Relaxed structures from a DFT study of the aqueous cleavage of the Si-Si bond of Si(OH)3-SiH3 (a cluster model of silicon) by F⁻; 3 further explicit waters

They can include metastable forms and fragments. Learned potentials proposed many of the starting structures.

The reactants' complex (1 F, 12 H, 6 O and 2 Si atoms, charge -1, singlet), relaxed in B3LYP-D4 in a continuum of water:
21
pbc="F F F"
O 0.759 -0.158 -1.584
Si -0.722 0.331 -1.059
O -0.59 1.662 -0.099
O -1.491 -0.888 -0.266
Si -2.008 0.909 -2.926
F 1.61 -0.73 2.344
O 1.44 1.74 1.646
O -0.903 -1.275 2.317
O 2.206 -1.715 0.044
H 1.298 -0.76 -0.996
H 0.177 1.715 0.54
H -1.298 -1.025 0.705
H -1.304 1.913 -3.771
H -3.313 1.493 -2.515
H -2.287 -0.284 -3.772
H 1.554 0.786 1.935
H 2.269 1.974 1.204
H -1.35 -0.626 2.882
H 0.073 -1.055 2.381
H 1.991 -1.376 0.963
H 1.889 -2.63 0.028

The products' complex (1 F, 12 H, 6 O and 2 Si atoms, charge -1, singlet), relaxed in B3LYP-D4 in a continuum of water:
21
pbc="F F F"
O 1.101 -0.37 -1.985
Si -0.184 -1.29 -1.546
O -1.225 -0.593 -0.592
O 0.403 -2.751 -1.039
Si 1.335 0.186 1.961
F -0.882 -1.755 -2.95
O -1.459 1.982 -0.322
O -2.251 -1.768 1.538
O 0.82 2.328 -1.747
H 1.016 0.616 -1.91
H -0.053 0.356 2.453
H 0.825 -2.767 -0.168
H 1.503 -1.174 1.393
H 1.633 1.204 0.927
H 2.278 0.353 3.097
H -1.354 2.175 0.621
H -1.384 0.975 -0.4
H -1.847 -1.331 0.73
H -1.797 -1.357 2.288
H 0.002 2.32 -1.182
H 1.521 2.659 -1.166

An intermediate (1 F, 12 H, 6 O and 2 Si atoms, charge -1, singlet), relaxed in B3LYP-D4 in a continuum of water:
21
pbc="F F F"
O 1.054 -1.022 -1.114
Si -0.168 -1.09 0.061
O 0.549 0.225 0.981
O -1.548 -0.131 -0.155
Si -0.039 -2.701 1.778
F -0.973 -2.379 -0.892
O 1.176 1.444 -2.474
O 0.219 2.899 1.111
O -1.195 2.405 -1.247
H 0.947 -1.7 -1.799
H 1.434 0.022 1.315
H -2.24 -0.599 -0.644
H 0.53 -3.996 1.301
H -1.4 -3.021 2.303
H 0.776 -2.297 2.963
H 1.201 0.58 -2.007
H 0.355 1.86 -2.129
H 0.37 1.915 1.076
H 1.093 3.29 0.964
H -1.404 1.5 -0.918
H -0.735 2.799 -0.473

An intermediate (1 F, 12 H, 6 O and 2 Si atoms, charge -1, singlet), relaxed in B3LYP-D4 in a continuum of water:
21
pbc="F F F"
O -2.26 -0.448 -0.812
Si -0.814 -1.013 -0.354
O 0.428 0.024 -0.522
O -0.56 -2.375 -1.184
Si 0.216 2.78 1.134
F -0.911 -1.366 1.23
O 2.991 -0.905 -0.905
O -3.225 1.781 0.312
O 1.906 -3.385 -1.257
H -2.624 0.375 -0.383
H 0.397 0.918 0.007
H 0.35 -2.788 -1.197
H 0.508 2.831 2.629
H 0.907 4.08 0.745
H -1.201 3.363 1.221
H 3.493 -0.784 -0.085
H 2.109 -0.498 -0.728
H -3.752 1.597 1.105
H -2.474 2.32 0.634
H 2.421 -2.553 -1.097
H 2.094 -3.953 -0.494
